Relaxed structures from a DFT study of In on Si's site at the 30° Shockley partial in Si (Fd-3m)

They can include metastable forms and reference structures, such as a clean host or a free molecule. Learned potentials proposed many of the starting structures, and made any amorphous part.

The defect in the dipole's cell (InSi575, charge -1), relaxed in r2SCAN:
576
Lattice="20.5541 -18.8822 0.9265 19.5229 18.8822 -0.7957 0 0 15.3992" pbc="T T T"
Si 12.01 9.03 -0.319
Si 27.556 9.823 -0.265
Si 16.498 5.896 -0.151
Si 25.38 6.669 -0.176
Si 25.355 9.017 -0.185
Si 14.244 9.812 -0.203
Si 14.262 12.179 -0.181
Si 16.546 3.542 -0.085
Si 23.225 3.529 -0.073
Si 23.171 5.881 -0.126
Si 18.725 6.669 -0.123
Si 18.707 9.025 -0.138
Si 20.931 9.806 -0.134
Si 20.939 12.162 -0.105
Si 23.159 12.946 -0.131
Si 16.503 12.954 -0.116
Si 23.194 15.302 -0.065
Si 21.017 2.74 -0.047
Si 16.561 15.313 -0.042
Si 18.803 16.106 -0.017
Si 12.378 -0.411 0.14
Si 18.912 -0.396 0.081
Si 14.55 0.39 0.068
Si 21.117 0.386 0.061
Si 12.421 -2.778 0.266
Si 25.756 -2.748 0.252
Si 28.09 -6.66 0.403
Si 10.287 -6.036 0.435
Si 10.283 -3.728 0.436
Si 30.329 -3.443 0.444
Si 30.325 -5.835 0.503
Si 8.046 -6.728 0.555
Si 5.879 -2.78 0.67
Si 32.599 -2.715 0.829
Si 5.955 -0.4 0.848
Si 3.791 0.395 0.936
Si 39.552 -0.409 1.067
Si 37.362 0.399 1.12
Si 4.071 2.745 1.155
Si 6.335 3.526 1.241
Si 32.822 -0.374 1.282
Si 6.381 5.893 1.318
Si 33.116 3.609 1.433
Si 33.134 5.948 1.479
Si 8.631 6.647 1.516
Si 28.697 6.716 1.607
Si 28.678 9.054 1.627
Si 10.891 9.842 1.573
Si 9.186 -0.626 1.717
Si 10.95 2.693 1.682
Si 30.907 2.875 1.651
Si 13.138 5.881 1.681
Si 26.503 5.894 1.736
Si 15.361 9.033 1.739
Si 13.174 3.517 1.763
Si 26.547 3.542 1.787
Si 19.842 5.882 1.81
Si 15.368 6.672 1.76
Si 22.059 6.664 1.8
Si 22.036 9.016 1.788
Si 17.593 9.811 1.784
Si 24.251 9.798 1.751
Si 24.254 12.146 1.776
Si 17.608 12.17 1.813
Si 19.838 12.953 1.829
Si 28.83 -0.378 1.943
Si 24.477 0.389 1.938
Si 24.349 2.743 1.851
Si 17.676 2.752 1.859
Si 19.896 3.528 1.867
Si 19.888 15.31 1.901
Si 22.113 16.105 1.884
Si 15.595 -0.4 2.041
Si 22.271 -0.402 1.976
Si 11.246 0.367 2.038
Si 17.797 0.403 1.998
Si 17.966 -16.114 2.096
Si 20.192 -15.319 2.079
Si 20.175 -3.535 2.114
Si 15.725 -2.754 2.127
Si 22.394 -2.754 2.119
Si 20.242 -12.961 2.152
Si 15.822 -12.156 2.205
Si 22.474 -12.181 2.168
Si 15.82 -9.807 2.23
Si 22.484 -9.817 2.18
Si 18.041 -9.029 2.198
Si 24.723 -9.043 2.245
Si 18.017 -6.675 2.182
Si 24.708 -6.68 2.224
Si 13.57 -5.906 2.241
Si 20.236 -5.892 2.175
Si 13.526 -3.553 2.191
Si 26.901 -3.528 2.219
Si 11.374 -9.066 2.342
Si 26.94 -5.892 2.301
Si 9.17 -2.885 2.328
Si 29.125 -2.705 2.299
Si 30.89 0.615 2.261
Si 29.222 -9.851 2.394
Si 11.374 -6.728 2.37
Si 31.453 -6.657 2.462
Si 6.942 -5.959 2.5
Si 6.962 -3.621 2.547
Si 33.702 -5.903 2.661
Si 33.746 -3.539 2.736
Si 7.256 0.363 2.697
Si 36.014 -2.772 2.817
Si 2.717 -0.408 2.86
Si 0.526 0.398 2.912
Si 36.291 -0.418 3.038
Si 34.126 0.383 3.131
Si 7.477 2.704 3.152
Si 34.2 2.764 3.308
Si 32.024 6.715 3.423
Si 9.747 3.433 3.537
Si 29.79 3.716 3.542
Si 9.754 5.825 3.478
Si 29.785 6.024 3.542
Si 11.996 9.032 3.533
Si 11.989 6.65 3.578
Si 27.579 9.809 3.584
Si 14.317 2.737 3.729
Si 27.653 2.768 3.713
Si 16.494 5.886 3.7
Si 23.182 5.882 3.722
Si 18.721 6.666 3.728
Si 25.393 6.673 3.67
Si 18.707 9.024 3.712
Si 25.366 9.023 3.664
Si 14.233 9.817 3.651
Si 20.931 9.807 3.716
Si 14.253 12.186 3.675
Si 20.945 12.164 3.743
Si 23.168 12.95 3.717
Si 16.496 12.956 3.741
Si 27.695 0.401 3.839
Si 21.027 2.744 3.8
Si 16.542 3.529 3.767
Si 23.235 3.529 3.774
Si 16.548 15.315 3.818
Si 23.215 15.307 3.78
Si 18.788 16.107 3.84
Si 18.949 -0.378 3.91
Si 25.524 -0.4 3.912
Si 14.439 0.386 3.949
Si 21.16 0.392 3.898
Si 21.277 -16.117 3.996
Si 16.884 -15.313 4.045
Si 23.528 -15.345 4.007
Si 19.048 -2.723 4.014
Si 12.226 -0.43 4.047
Si 16.918 -12.956 4.112
Si 23.586 -12.998 4.082
Si 19.139 -12.171 4.087
Si 19.149 -9.814 4.123
Si 21.384 -9.044 4.091
Si 21.349 -6.681 4.112
Si 16.906 -5.895 4.11
Si 23.574 -5.9 4.133
Si 16.848 -3.539 4.051
Si 23.523 -3.543 4.067
Si 12.416 -2.776 4.123
Si 25.743 -2.747 4.107
Si 25.821 -12.189 4.158
Si 12.489 -9.835 4.235
Si 25.881 -9.817 4.17
Si 14.685 -9.03 4.15
Si 14.692 -6.68 4.154
Si 28.111 -9.041 4.286
Si 28.094 -6.66 4.252
Si 10.245 -5.916 4.292
Si 30.331 -5.84 4.348
Si 10.225 -3.555 4.3
Si 30.345 -3.452 4.286
Si 8.046 -6.728 4.407
Si 5.919 -2.794 4.513
Si 6.132 -0.432 4.637
Si 32.628 -2.736 4.657
Si 3.925 0.39 4.746
Si 30.935 0.611 4.716
Si 32.984 -0.407 5.026
Si 39.493 -0.408 4.958
Si 37.299 0.396 5.022
Si 4.083 2.753 5.004
Si 6.346 3.52 5.077
Si 6.385 5.889 5.16
Si 33.131 3.611 5.254
Si 33.139 5.949 5.323
Si 30.932 2.864 5.371
Si 8.631 6.647 5.363
Si 10.877 9.843 5.43
Si 10.921 2.68 5.546
Si 13.127 5.87 5.534
Si 28.697 6.721 5.507
Si 28.685 9.058 5.504
Si 13.158 3.502 5.616
Si 26.543 3.548 5.638
Si 26.5 5.9 5.593
Si 15.361 6.663 5.609
Si 22.062 6.663 5.646
Si 15.357 9.026 5.585
Si 22.037 9.015 5.636
Si 17.59 9.806 5.633
Si 24.252 9.796 5.599
Si 24.25 12.144 5.629
Si 28.988 -0.357 5.691
Si 17.683 2.748 5.709
Si 24.346 2.747 5.709
Si 19.9 3.528 5.715
Si 19.845 5.882 5.658
Si 17.611 12.165 5.659
Si 19.841 12.952 5.676
Si 19.895 15.309 5.744
Si 22.123 16.106 5.724
Si 15.632 -0.4 5.846
Si 17.827 0.397 5.824
Si 24.445 0.395 5.833
Si 20.183 -15.312 5.935
Si 22.563 -9.87 5.925
Si 20.161 -3.506 5.943
Si 22.249 -0.4 5.854
Si 17.954 -16.117 5.956
Si 20.238 -12.953 6.007
Si 22.486 -12.199 5.989
Si 17.996 -9.035 6.036
Si 18.02 -6.676 6.037
Si 20.225 -5.844 6.012
Si 13.535 -3.557 6.04
Si 15.732 -2.754 5.969
Si 22.391 -2.75 5.973
Si 11.089 0.348 5.987
Si 15.824 -12.154 6.051
Si 15.791 -9.802 6.057
Si 24.748 -9.045 6.064
Si 24.707 -6.676 6.075
Si 13.577 -5.91 6.085
Si 26.942 -5.882 6.146
Si 26.918 -3.511 6.065
Si 29.153 -2.69 6.133
Si 11.383 -9.069 6.173
Si 11.38 -6.732 6.171
Si 29.205 -9.852 6.251
Si 31.445 -6.656 6.317
Si 9.144 -2.875 6.306
Si 6.937 -5.961 6.354
Si 6.944 -3.624 6.425
Si 33.69 -5.897 6.52
Si 33.73 -3.529 6.603
Si 35.993 -2.764 6.677
Si 2.777 -0.407 6.657
Si 0.586 0.402 6.722
Si 7.091 0.393 6.651
Si 36.151 -0.4 6.934
Si 9.141 -0.622 6.961
Si 33.937 0.41 7.043
Si 7.447 2.724 7.022
Si 34.146 2.767 7.166
Si 9.745 5.831 7.331
Si 32.032 6.718 7.272
Si 9.732 3.442 7.393
Si 29.855 3.549 7.379
Si 29.834 5.909 7.386
Si 11.984 6.651 7.429
Si 11.995 9.031 7.381
Si 27.565 9.823 7.434
Si 16.499 5.891 7.548
Si 25.383 6.67 7.523
Si 25.361 9.018 7.514
Si 14.234 9.812 7.497
Si 14.259 12.179 7.519
Si 27.859 0.431 7.632
Si 14.331 2.737 7.574
Si 27.666 2.774 7.556
Si 16.549 3.535 7.614
Si 23.227 3.53 7.627
Si 23.173 5.882 7.574
Si 18.725 6.668 7.576
Si 18.708 9.025 7.561
Si 20.931 9.806 7.565
Si 20.94 12.162 7.594
Si 23.159 12.948 7.568
Si 16.501 12.954 7.584
Si 23.194 15.304 7.634
Si 25.649 -0.378 7.73
Si 21.019 2.74 7.653
Si 16.559 15.313 7.658
Si 18.802 16.107 7.683
Si 21.29 -16.111 7.84
Si 12.38 -0.412 7.84
Si 18.912 -0.395 7.782
Si 14.551 0.389 7.767
Si 21.119 0.387 7.76
Si 16.842 -15.34 7.899
Si 23.53 -15.317 7.863
Si 23.578 -12.956 7.94
Si 19.093 -12.199 7.937
Si 21.35 -6.512 7.948
Si 16.842 -3.537 7.904
Si 23.558 -3.507 7.914
Si 19.049 -2.745 7.879
Si 16.889 -12.994 7.963
Si 25.823 -12.192 8.006
Si 18.992 -9.872 7.966
Si 25.839 -9.823 8.029
Si 14.704 -9.034 8.015
In 21.369 -9.032 7.974
Si 14.684 -6.684 8.008
Si 16.895 -5.892 7.957
Si 23.589 -5.85 7.98
Si 12.424 -2.78 7.965
Si 25.774 -2.72 7.953
Si 12.491 -9.817 8.094
Si 28.079 -9.043 8.147
Si 28.084 -6.661 8.102
Si 10.289 -6.037 8.134
Si 10.285 -3.728 8.135
Si 30.327 -3.445 8.143
Si 30.32 -5.837 8.203
Si 8.049 -6.728 8.254
Si 5.878 -2.776 8.37
Si 32.597 -2.719 8.53
Si 5.952 -0.395 8.549
Si 3.788 0.407 8.641
Si 39.552 -0.408 8.766
Si 37.361 0.398 8.82
Si 4.064 2.761 8.864
Si 6.332 3.53 8.944
Si 32.818 -0.38 8.985
Si 6.376 5.895 9.019
Si 33.113 3.607 9.133
Si 33.132 5.946 9.181
Si 8.626 6.649 9.218
Si 28.701 6.717 9.308
Si 28.686 9.055 9.33
Si 10.877 9.841 9.277
Si 9.186 -0.626 9.416
Si 10.949 2.693 9.38
Si 30.905 2.874 9.352
Si 13.136 5.88 9.379
Si 26.505 5.897 9.437
Si 15.359 9.032 9.435
Si 24.253 9.797 9.449
Si 13.173 3.517 9.461
Si 26.549 3.545 9.487
Si 19.843 5.881 9.51
Si 15.367 6.67 9.457
Si 22.06 6.663 9.5
Si 22.038 9.016 9.486
Si 17.591 9.81 9.482
Si 24.255 12.146 9.474
Si 17.607 12.17 9.512
Si 19.837 12.953 9.528
Si 28.83 -0.377 9.642
Si 24.48 0.394 9.638
Si 17.678 2.748 9.562
Si 24.351 2.747 9.552
Si 19.897 3.527 9.567
Si 19.887 15.31 9.6
Si 22.113 16.105 9.583
Si 15.597 -0.4 9.741
Si 22.274 -0.398 9.677
Si 11.246 0.367 9.736
Si 17.8 0.397 9.704
Si 17.965 -16.115 9.795
Si 20.192 -15.311 9.779
Si 20.244 -12.952 9.847
Si 20.164 -3.505 9.835
Si 15.727 -2.754 9.827
Si 22.395 -2.75 9.817
Si 15.818 -12.157 9.904
Si 22.491 -12.199 9.899
Si 17.993 -9.036 9.9
Si 18.023 -6.677 9.875
Si 24.703 -6.682 9.918
Si 13.572 -5.907 9.942
Si 20.228 -5.844 9.876
Si 13.528 -3.554 9.892
Si 26.904 -3.525 9.919
Si 22.57 -9.869 10.022
Si 15.788 -9.805 9.952
Si 11.384 -9.066 10.048
Si 24.755 -9.049 9.977
Si 26.934 -5.892 10
Si 9.171 -2.886 10.026
Si 29.127 -2.704 10
Si 30.89 0.614 9.964
Si 29.203 -9.85 10.102
Si 11.376 -6.728 10.071
Si 31.45 -6.658 10.162
Si 6.943 -5.959 10.198
Si 6.963 -3.622 10.244
Si 33.699 -5.905 10.361
Si 33.745 -3.54 10.437
Si 7.257 0.363 10.397
Si 36.012 -2.773 10.516
Si 2.718 -0.408 10.56
Si 0.526 0.398 10.612
Si 36.29 -0.418 10.738
Si 34.125 0.383 10.83
Si 7.478 2.704 10.851
Si 34.2 2.764 11.007
Si 32.024 6.716 11.125
Si 9.748 3.433 11.236
Si 29.79 3.716 11.244
Si 9.754 5.825 11.177
Si 29.785 6.024 11.245
Si 11.996 9.032 11.231
Si 11.989 6.65 11.277
Si 14.233 9.816 11.349
Si 27.579 9.808 11.284
Si 14.317 2.737 11.428
Si 27.653 2.768 11.414
Si 16.494 5.886 11.399
Si 23.182 5.882 11.422
Si 18.721 6.666 11.426
Si 25.393 6.673 11.37
Si 18.707 9.023 11.409
Si 25.366 9.023 11.363
Si 20.931 9.807 11.413
Si 14.254 12.185 11.374
Si 20.945 12.164 11.441
Si 23.168 12.948 11.415
Si 16.496 12.955 11.44
Si 27.695 0.401 11.539
Si 21.026 2.744 11.501
Si 16.542 3.529 11.466
Si 23.235 3.529 11.475
Si 16.548 15.315 11.517
Si 23.216 15.305 11.478
Si 18.788 16.106 11.539
Si 18.949 -0.376 11.628
Si 25.524 -0.399 11.612
Si 14.439 0.387 11.648
Si 21.16 0.393 11.599
Si 21.277 -16.117 11.696
Si 16.884 -15.313 11.744
Si 23.528 -15.346 11.737
Si 19.047 -2.722 11.74
Si 12.226 -0.43 11.746
Si 16.918 -12.956 11.809
Si 23.585 -12.997 11.809
Si 19.139 -12.17 11.783
Si 19.15 -9.813 11.803
Si 21.385 -9.043 11.847
Si 21.35 -6.681 11.793
Si 16.907 -5.894 11.799
Si 23.575 -5.9 11.83
Si 16.848 -3.539 11.753
Si 23.523 -3.543 11.764
Si 12.416 -2.776 11.822
Si 25.743 -2.747 11.805
Si 25.821 -12.19 11.865
Si 25.882 -9.818 11.899
Si 14.685 -9.029 11.877
Si 14.693 -6.679 11.857
Si 12.489 -9.835 11.954
Si 28.111 -9.041 12.015
Si 28.094 -6.66 11.951
Si 10.245 -5.917 11.992
Si 30.331 -5.839 12.049
Si 10.226 -3.556 11.999
Si 30.346 -3.451 11.988
Si 8.046 -6.728 12.106
Si 5.92 -2.798 12.212
Si 6.136 -0.438 12.336
Si 32.63 -2.733 12.359
Si 3.929 0.377 12.449
Si 30.935 0.612 12.419
Si 32.987 -0.402 12.728
Si 39.493 -0.408 12.657
Si 37.3 0.397 12.722
Si 4.091 2.736 12.713
Si 6.35 3.515 12.78
Si 6.389 5.885 12.861
Si 33.134 3.614 12.954
Si 33.14 5.951 13.024
Si 30.933 2.864 13.073
Si 8.636 6.645 13.066
Si 10.889 9.843 13.135
Si 10.923 2.68 13.244
Si 13.128 5.87 13.232
Si 28.694 6.72 13.207
Si 28.678 9.057 13.208
Si 13.158 3.502 13.315
Si 26.54 3.545 13.338
Si 26.498 5.897 13.294
Si 15.361 6.664 13.307
Si 22.061 6.663 13.345
Si 15.36 9.026 13.282
Si 22.035 9.016 13.334
Si 17.592 9.805 13.33
Si 24.249 9.795 13.298
Si 24.249 12.143 13.328
Si 28.987 -0.358 13.391
Si 24.343 2.743 13.41
Si 17.68 2.755 13.412
Si 19.899 3.53 13.415
Si 19.844 5.883 13.357
Si 17.612 12.164 13.358
Si 19.841 12.95 13.375
Si 19.894 15.306 13.443
Si 22.122 16.099 13.423
Si 15.631 -0.4 13.547
Si 17.823 0.406 13.53
Si 24.442 0.39 13.533
Si 20.185 -15.318 13.635
Si 22.245 -0.403 13.555
Si 17.956 -16.115 13.654
Si 20.238 -12.959 13.702
Si 15.827 -12.154 13.748
Si 22.47 -12.176 13.72
Si 18.042 -9.028 13.737
Si 18.015 -6.674 13.73
Si 20.234 -5.893 13.715
Si 13.533 -3.556 13.742
Si 20.172 -3.535 13.664
Si 15.73 -2.754 13.67
Si 22.389 -2.756 13.67
Si 11.09 0.348 13.686
Si 15.822 -9.804 13.778
Si 22.484 -9.812 13.766
Si 24.725 -9.037 13.795
Si 24.714 -6.673 13.77
Si 13.576 -5.908 13.785
Si 26.949 -5.881 13.846
Si 26.917 -3.513 13.763
Si 29.153 -2.691 13.834
Si 11.374 -9.069 13.88
Si 11.378 -6.732 13.873
Si 29.222 -9.853 13.96
Si 31.448 -6.655 14.017
Si 9.144 -2.876 14.005
Si 6.936 -5.963 14.053
Si 6.944 -3.627 14.124
Si 33.693 -5.896 14.22
Si 33.732 -3.528 14.303
Si 35.995 -2.763 14.377
Si 2.777 -0.417 14.356
Si 0.587 0.396 14.421
Si 7.093 0.39 14.351
Si 36.154 -0.399 14.634
Si 9.143 -0.624 14.661
Si 33.947 0.422 14.743
Si 7.453 2.719 14.722
Si 34.16 2.784 14.865
Si 9.751 5.828 15.031
Si 32.029 6.716 14.971
Si 9.736 3.44 15.093
Si 29.85 3.544 15.078
Si 29.83 5.905 15.086
Si 11.989 6.65 15.128
Si 27.848 0.418 15.332
Si 14.33 2.738 15.274
Si 27.66 2.764 15.256
Si 25.635 -0.398 15.43
Si 21.291 -16.117 15.539
Si 16.863 -15.316 15.599
Si 23.533 -15.329 15.562
Si 23.582 -12.968 15.639
Si 19.134 -12.173 15.636
Si 16.84 -3.539 15.604
Si 23.529 -3.538 15.613
Si 19.048 -2.751 15.579
Si 16.91 -12.957 15.662
Si 25.826 -12.194 15.705
Si 19.145 -9.814 15.664
Si 25.849 -9.823 15.731
Si 14.707 -9.034 15.714
Si 21.373 -9.035 15.67
Si 14.684 -6.684 15.708
Si 21.352 -6.676 15.652
Si 16.896 -5.894 15.656
Si 23.581 -5.897 15.68
Si 12.491 -9.819 15.794
Si 28.09 -9.042 15.848
